Relaxed point defects in SnC2N2S2 (P-1)

Each is one defect in a periodic cell, named by the atoms that it adds and removes. Nearby atoms may have rearranged, and its site needn't be the most stable one. Unless it was free, the lattice is the bulk crystal's, which may come from another functional.

B in place of one C atom (BC15N16S16Sn8, charge -1), loosely relaxed in r2SCAN+rVV10:
56
Lattice="-9.3029 -5.6358 -0.0046 -3.2714 -3.7243 -9.9892 0.6817 -11.3374 -0.0392" pbc="T T T"
S -8.584 -15.981 -9.123
S -4.36 -10.386 -9.043
S -9.031 -10.327 -9.004
S -4.719 -4.764 -8.935
C -3.987 -11.936 -8.803
C -8.214 -17.5 -8.741
C -8.584 -11.84 -8.669
C -4.278 -6.293 -8.7
N -3.765 -13.085 -8.63
N -4.008 -7.436 -8.544
N -8.312 -12.967 -8.44
N -8.673 -7.293 -8.436
Sn -2.122 -14.32 -7.719
Sn -2.431 -8.787 -7.653
Sn -6.914 -14.403 -7.456
Sn -7.279 -8.682 -7.435
S -10.887 -17.284 -6.77
S -11.125 -11.691 -6.328
S -6.175 -11.758 -6.136
N -3.518 -14.545 -6.019
N -3.847 -8.936 -5.977
N -8.449 -14.503 -5.915
N -8.824 -8.922 -5.906
S -6.758 -6.074 -5.945
B -2.137 -11.8 -5.17
C -2.819 -6.131 -5.065
C -4.167 -14.629 -5.038
C -9.134 -14.515 -4.952
C -4.553 -8.949 -5.032
C -8.08 -6.089 -5.017
C -7.235 -11.774 -4.919
C -9.504 -8.978 -4.944
N -8.374 -17.42 -4.395
N -3.519 -6.171 -4.114
N -7.984 -11.76 -4.011
N -2.407 -11.913 -3.899
S -5.565 -9.014 -3.782
S -5.107 -14.729 -3.734
S -0.809 -8.916 -3.673
S -1.182 -3.451 -3.667
Sn -4.176 -11.977 -2.756
Sn -0.437 -12.02 -2.638
Sn -5.035 -6.342 -2.556
Sn -9.373 -11.883 -2.285
N -3.521 -7.684 -1.552
N -8.25 -7.624 -1.63
N -2.955 -13.375 -1.464
N -7.882 -13.25 -1.39
C -7.976 -8.736 -1.353
C -3.244 -8.799 -1.278
C -7.661 -14.408 -1.245
C -3.508 -3.198 -1.222
S -7.339 -15.966 -1.061
S -7.523 -10.265 -0.983
S -2.808 -10.298 -0.875
S -3.232 -4.757 -0.939

B in place of one C atom (BC15N16S16Sn8, charge +1), loosely relaxed in r2SCAN+rVV10:
56
Lattice="-9.3029 -5.6358 -0.0046 -3.2714 -3.7243 -9.9892 0.6817 -11.3374 -0.0392" pbc="T T T"
C -8.162 -17.403 -9.448
S -9.167 -10.233 -9.108
C -8.704 -11.763 -8.921
S -4.363 -10.485 -8.879
N -8.644 -7.091 -8.865
N -8.406 -12.904 -8.814
S -4.672 -4.77 -8.847
C -3.943 -11.999 -8.514
C -4.347 -6.303 -8.485
N -3.718 -13.136 -8.279
N -4.188 -7.447 -8.219
Sn -6.911 -14.107 -7.679
Sn -7.244 -8.502 -7.695
Sn -2.874 -3.217 -7.434
Sn -2.69 -8.797 -7.292
S -10.518 -17.434 -6.504
S -6.47 -11.636 -6.388
S -6.804 -5.863 -6.376
N -8.5 -14.416 -6.248
N -8.784 -8.727 -6.161
S -1.948 -6.08 -6.213
N -3.654 -14.542 -5.698
N -4.125 -9.076 -5.515
C -9.14 -14.513 -5.258
C -2.138 -11.789 -5.196
C -9.405 -8.828 -5.162
C -7.476 -11.777 -5.127
C -7.537 -6.121 -4.967
C -2.943 -6.054 -4.943
C -4.306 -14.281 -4.758
C -4.615 -9.556 -4.557
N -8.144 -11.838 -4.162
N -2.798 -11.763 -4.215
S -10.083 -14.671 -3.974
N -3.628 -6.014 -3.985
S -10.351 -8.951 -3.862
N -8.005 -6.306 -3.896
S -5.295 -13.988 -3.484
S -5.436 -10.126 -3.263
Sn -9.634 -12.032 -2.546
Sn -9.726 -6.378 -2.515
Sn -3.796 -12.017 -2.399
Sn -4.967 -5.959 -2.205
N -2.403 -13.258 -1.682
N -8.211 -13.421 -1.572
N -3.695 -7.737 -1.608
C -3.185 -8.771 -1.397
N -8.487 -7.775 -1.325
B -3.126 -3.171 -1.325
C -7.93 -14.522 -1.247
S -2.44 -10.189 -1.09
C -8.289 -8.923 -1.132
S -2.996 -4.818 -0.874
S -7.467 -16.004 -0.813
S -7.957 -10.475 -0.846
S -5.307 -12.219 -0.063

B in place of one C atom (BC15N16S16Sn8, atomic moments summing to 0.7 μB), loosely relaxed in r2SCAN+rVV10:
56
Lattice="-9.3029 -5.6358 -0.0046 -3.2714 -3.7243 -9.9892 0.6817 -11.3374 -0.0392" pbc="T T T"
S -8.574 -15.975 -9.187
S -4.326 -10.375 -9.03
S -9.032 -10.303 -9.018
S -4.704 -4.72 -8.899
C -8.207 -17.492 -8.789
C -3.954 -11.914 -8.729
C -8.576 -11.826 -8.724
C -4.294 -6.259 -8.658
N -3.741 -13.059 -8.524
N -8.288 -12.954 -8.528
N -4.052 -7.407 -8.499
N -8.664 -7.281 -8.466
Sn -2.148 -14.362 -7.62
Sn -2.474 -8.762 -7.612
Sn -6.886 -14.358 -7.515
Sn -7.257 -8.69 -7.5
S -10.859 -17.227 -6.689
S -1.872 -5.966 -6.363
S -6.211 -11.722 -6.164
N -8.416 -14.493 -5.959
N -3.92 -8.921 -5.965
N -3.538 -14.525 -5.932
N -8.783 -8.904 -5.913
S -6.733 -6.066 -5.898
C -9.185 -14.412 -5.067
B -1.956 -11.731 -5.061
C -2.856 -6.078 -5.099
C -9.489 -8.963 -4.974
C -4.582 -8.965 -4.99
C -4.163 -14.618 -4.935
C -7.271 -11.762 -4.949
C -8.026 -6.082 -4.947
N -8.31 -17.41 -4.304
N -3.537 -6.15 -4.137
N -8.021 -11.768 -4.04
S -0.988 -8.708 -3.897
N -2.173 -11.857 -3.767
S -5.535 -9.064 -3.697
S -1.219 -3.455 -3.727
S -5.063 -14.722 -3.606
Sn -0.282 -12.215 -2.623
Sn -3.985 -11.956 -2.627
Sn -4.998 -6.396 -2.553
Sn -9.509 -11.946 -2.439
N -8.466 -7.688 -1.623
N -3.398 -7.7 -1.606
N -8.106 -13.405 -1.501
C -7.953 -14.572 -1.381
N -2.693 -13.384 -1.444
C -8.166 -8.804 -1.359
C -3.104 -8.8 -1.289
S -7.677 -16.15 -1.197
C -3.337 -3.217 -1.194
S -7.661 -10.297 -1.001
S -3.174 -4.784 -0.908
S -2.642 -10.28 -0.837
